Relaxed surfaces of TiCoP (Pnma)

Miller indices refer to the conventional cell with roughly a = 6.0 Å, b = 3.5 Å, c = 6.8 Å. A slab's termination, or an adsorbate's site, needn't be the most stable one. Unless it was free, the lattice is the bulk crystal's, which may come from another functional.

A (210) slab (16 Co, 16 P and 16 Ti atoms), relaxed in RPBE:
48
Lattice="6.8908 0 0 0 9.3774 0 0 0 22.9551" pbc="T T F"
P 2.584 2.321 7.32
P 0.861 7.009 7.32
Ti 1.303 4.538 7.646
Ti 2.142 9.226 7.646
Co 0.47 1.864 8.04
Co 2.975 6.552 8.04
Co 3.829 4.028 8.174
Co 6.507 8.717 8.174
Ti 4.72 1.421 8.488
P 6.036 3.609 8.478
Ti 5.616 6.109 8.488
P 4.3 8.297 8.478
P 0.824 0.383 9.709
P 2.621 5.072 9.709
Ti 2.203 2.55 9.888
Ti 1.242 7.239 9.888
Co 0.419 4.543 10.216
Co 3.027 9.231 10.216
Co 6.447 2.098 10.423
Co 3.889 6.787 10.423
Ti 4.7 4.087 10.754
Ti 5.636 8.776 10.754
P 4.271 1.581 10.973
P 6.065 6.27 10.973
P 0.825 3.107 11.982
P 2.62 7.796 11.982
Ti 1.255 0.601 12.201
Ti 2.191 5.29 12.201
Co 3.002 2.591 12.532
Co 0.444 7.279 12.532
Co 3.864 0.146 12.739
Co 6.472 4.835 12.739
Ti 5.648 2.138 13.067
Ti 4.688 6.827 13.067
P 4.269 4.305 13.246
P 6.067 8.994 13.246
P 2.591 1.08 14.477
Ti 1.275 3.268 14.468
P 0.855 5.769 14.477
Ti 2.17 7.957 14.468
Co 0.384 0.661 14.781
Co 3.062 5.349 14.781
Co 3.916 2.825 14.915
Co 6.42 7.514 14.915
Ti 4.748 0.151 15.309
Ti 5.588 4.84 15.309
P 6.03 2.368 15.635
P 4.306 7.057 15.635

A (210) slab with N added as an adsorbate (16 Co, 1 N, 16 P and 16 Ti atoms), relaxed in RPBE with the first 28 atoms held:
49
Lattice="6.8908 0 0 0 9.3774 0 0 0 22.9551" pbc="T T F"
P 2.584 2.321 6.07
P 0.861 7.009 6.07
Ti 1.303 4.538 6.396
Ti 2.142 9.226 6.396
Co 0.47 1.864 6.79
Co 2.975 6.552 6.79
Co 3.829 4.028 6.924
Co 6.507 8.717 6.924
Ti 4.72 1.421 7.238
P 6.036 3.609 7.228
Ti 5.616 6.109 7.238
P 4.3 8.297 7.228
P 0.824 0.383 8.459
P 2.621 5.072 8.459
Ti 2.203 2.55 8.638
Ti 1.242 7.239 8.638
Co 0.419 4.543 8.966
Co 3.027 9.231 8.966
Co 6.447 2.098 9.173
Co 3.889 6.787 9.173
Ti 4.7 4.087 9.504
Ti 5.636 8.776 9.504
P 4.271 1.581 9.723
P 6.065 6.27 9.723
P 0.825 3.107 10.732
P 2.62 7.796 10.732
Ti 1.255 0.601 10.951
Ti 2.191 5.29 10.951
Co 3 2.599 11.319
Co 0.44 7.276 11.287
Co 3.854 0.151 11.475
Co 6.479 4.817 11.489
Ti 5.653 2.135 11.816
Ti 4.688 6.833 11.815
P 4.288 4.319 11.993
P 6.055 9.008 11.985
P 2.594 1.074 13.185
P 0.82 5.834 13.174
Ti 2.175 7.966 13.216
Ti 1.249 3.31 13.355
Co 0.391 0.659 13.521
Co 3.062 5.3 13.658
Co 6.394 7.553 13.667
Co 3.839 2.897 13.775
Ti 4.749 0.161 14.061
Ti 5.621 4.887 14.065
P 5.996 2.36 14.385
P 4.303 7.081 14.389
N 2.557 3.852 14.633

A (210) slab with N added as an adsorbate (16 Co, 1 N, 16 P and 16 Ti atoms), relaxed in RPBE with the first 28 atoms held:
49
Lattice="6.8908 0 0 0 9.3774 0 0 0 22.9551" pbc="T T F"
P 2.584 2.321 6.07
P 0.861 7.009 6.07
Ti 1.303 4.538 6.396
Ti 2.142 9.226 6.396
Co 0.47 1.864 6.79
Co 2.975 6.552 6.79
Co 3.829 4.028 6.924
Co 6.507 8.717 6.924
Ti 4.72 1.421 7.238
P 6.036 3.609 7.228
Ti 5.616 6.109 7.238
P 4.3 8.297 7.228
P 0.824 0.383 8.459
P 2.621 5.072 8.459
Ti 2.203 2.55 8.638
Ti 1.242 7.239 8.638
Co 0.419 4.543 8.966
Co 3.027 9.231 8.966
Co 6.447 2.098 9.173
Co 3.889 6.787 9.173
Ti 4.7 4.087 9.504
Ti 5.636 8.776 9.504
P 4.271 1.581 9.723
P 6.065 6.27 9.723
P 0.825 3.107 10.732
P 2.62 7.796 10.732
Ti 1.255 0.601 10.951
Ti 2.191 5.29 10.951
Co 3.008 2.59 11.278
Co 0.451 7.281 11.273
Co 3.866 0.121 11.508
Co 6.482 4.836 11.489
Ti 5.652 2.133 11.819
Ti 4.696 6.822 11.81
P 4.294 4.305 11.977
P 6.067 8.994 12.017
P 2.575 1.18 13.123
Ti 1.258 3.311 13.219
P 0.887 5.811 13.221
Ti 2.198 8.051 13.387
Co 0.394 0.696 13.521
Co 3.089 5.337 13.498
Co 3.928 2.858 13.662
Co 6.379 7.499 13.654
Ti 4.665 0.182 14.107
Ti 5.645 4.802 14.052
P 6.036 2.374 14.395
P 4.384 6.898 14.435
N 3.453 8.242 14.933
